Relaxed surfaces of InBi2 (P-3m1)

Miller indices refer to the conventional cell with roughly a = 4.5 Å, c = 5.7 Å. A slab's termination, or an adsorbate's site, needn't be the most stable one. Unless it was free, the lattice is the bulk crystal's, which may come from another functional.

A (12-31) slab (40 Bi and 20 In atoms), relaxed in r2SCAN+rVV10 with the first 18 atoms held:
60
Lattice="9.4639 0 0 -0.1897 14.05 0 0 0 28.662" pbc="T T F"
Bi 6.205 2.719 12.896
Bi -0.022 2.832 12.934
In 3.091 2.776 12.915
Bi 6.11 9.744 12.896
In 2.997 9.801 12.915
Bi -0.117 9.857 12.934
Bi 3.164 0.013 14.35
Bi 9.296 6.926 14.312
Bi 3.07 7.038 14.35
In 6.183 6.982 14.331
In 6.088 14.007 14.331
Bi 9.201 13.951 14.312
Bi 3.018 4.107 15.728
In 9.369 4.163 15.747
Bi 2.924 11.132 15.728
In 9.274 11.188 15.747
Bi 6.256 4.22 15.766
Bi 6.161 11.245 15.766
Bi 6.901 13.956 6.888
Bi 3.158 0.703 7.313
In 0.224 13.827 7.743
Bi 0.352 3.95 8.346
Bi 0.828 10.913 8.349
Bi 5.945 4.727 8.441
Bi 6.381 11.473 8.556
In 3.539 12.094 8.558
In 6.489 1.873 8.991
In 3.181 3.889 8.956
In 5.972 8.311 10.148
Bi 3.036 8.491 10.137
Bi 8.96 8.493 10.115
Bi 3.89 1.202 10.235
Bi 9.153 1.578 10.156
In 0.05 5.52 10.84
In 0.054 12.39 10.856
Bi 6.572 5.513 11.31
Bi 6.615 12.524 11.42
Bi 2.906 5.761 11.605
Bi 2.854 12.567 11.712
Bi -0.047 8.422 16.95
Bi 0.09 1.178 17.057
Bi 5.655 8.465 17.242
Bi 5.888 1.426 17.352
In 2.946 1.419 17.822
In 2.753 8.599 17.806
Bi 8.57 5.737 18.427
Bi 3.308 5.361 18.506
Bi 3.31 12.496 18.547
Bi 9.235 12.498 18.525
In 6.299 12.678 18.514
In 9.28 3.05 19.706
In 5.971 5.066 19.671
In 8.731 8.895 20.104
Bi 5.889 9.516 20.106
Bi 6.515 2.212 20.221
Bi 2.645 2.989 20.316
Bi 1.979 10.076 20.313
In 2.582 7.162 20.919
Bi 9.303 6.236 21.349
Bi 5.37 7.033 21.774

A (11-20) slab (14 Bi and 7 In atoms), relaxed in r2SCAN+rVV10 with the first 9 atoms held:
21
Lattice="5.409 0 0 0 7.7659 0 0 0 27.9109" pbc="T T F"
In 0 0 11.714
Bi 3.678 2.589 11.714
Bi 1.731 5.177 11.714
Bi 1.731 1.294 13.955
In 0 3.883 13.955
Bi 3.678 6.472 13.955
In 0 0 16.197
Bi 3.678 2.589 16.197
Bi 1.731 5.177 16.197
Bi 3.508 2.115 6.964
Bi 1.901 5.651 6.964
In 0 0 7.635
In 0 3.883 8.416
Bi 1.753 1.749 9.445
Bi 3.656 6.017 9.445
Bi 1.753 1.749 18.466
Bi 3.656 6.017 18.466
In 0 3.883 19.494
In 0 0 20.276
Bi 3.508 2.115 20.946
Bi 1.901 5.651 20.946

A (02-21) slab (18 Bi and 9 In atoms), relaxed in r2SCAN+rVV10 with the first 11 atoms held:
27
Lattice="4.4836 0 0 -2.2418 11.4937 0 0 0 30.3458" pbc="T T F"
Bi 2.242 9.781 12.152
Bi 2.242 0.558 12.712
In 0 2.624 13.346
Bi 2.242 4.69 13.979
Bi 0 6.96 14.539
In 2.242 9.026 15.173
Bi 0 11.092 15.806
Bi 0 1.869 16.367
In 2.242 3.935 17
Bi 0 6.001 17.634
Bi 2.242 8.272 18.194
Bi 0.004 2.967 7.484
In 2.246 5.138 7.93
Bi -0.003 8.283 8.341
Bi 2.238 10.298 9.036
In 2.244 1.309 9.258
Bi 0 3.547 10.421
Bi 2.243 5.778 11.021
In 0 7.855 11.283
In 0 10.198 19.063
Bi -0.001 0.781 19.324
Bi 2.242 3.012 19.925
In -0.002 5.25 21.088
Bi 2.245 7.755 21.309
Bi 0.003 9.77 22.005
In -0.004 1.421 22.416
Bi 2.237 3.592 22.862
